Relaxed structures: Fm-3m NbC(100) on Fm-3m HfN(100)

1 cell of NbC(100) on 1 of HfN(100), with [01-1] along [011]; the film is strained by +0.9% and +0.9% in the plane and +0.0% along its normal. The learned potential PET-MAD placed the film on the substrate, for up to three pairs of terminations. DFT then relaxed up to 6 Å on each side of the interface, with the rest of the substrate held and the rest of the film rigid, and the same atoms of each slab alone.

The interface (6 C, 6 Hf, 6 N and 6 Nb atoms), relaxed in r2SCAN+rVV10:
24
Lattice="3.192 0 0 0 3.192 0 0 0 38.4" pbc="T T F"
N 0.007 0 6.736
Hf 1.601 1.596 6.937
N 1.6 1.595 9.075
Hf 0.002 3.191 9.097
N 0 0 11.349
Hf 1.596 1.596 11.349
Hf 3.191 0.001 13.62
N 1.595 1.596 13.566
Hf 1.594 1.597 15.813
N 3.191 0.001 15.897
N 1.594 1.597 18.092
Hf 3.19 0.001 18.189
C 3.19 0.001 20.391
Nb 1.594 1.597 20.51
Nb 3.189 0.001 22.622
C 1.593 1.597 22.648
Nb 1.593 1.597 24.82
C 3.189 0.001 24.875
Nb 3.189 0.001 27.084
C 1.593 1.597 27.084
C 0 0.001 29.335
Nb 1.596 1.597 29.276
Nb 0.002 0.004 31.391
C 1.598 1.597 31.601

The strained slab of Fm-3m NbC(100) alone (6 C and 6 Nb atoms), relaxed in r2SCAN+rVV10:
12
Lattice="3.192 0 0 0 3.192 0 0 0 25.6" pbc="T T F"
C 3.183 3.19 7.212
Nb 1.587 1.594 7.394
C 1.587 1.594 9.455
Nb 3.183 3.19 9.528
Nb 1.587 1.595 11.668
C 3.183 3.191 11.718
C 1.587 1.595 13.925
Nb 3.183 3.191 13.925
Nb 1.59 1.595 16.117
C 3.186 3.19 16.175
Nb 3.187 0.001 18.232
C 1.591 1.594 18.442
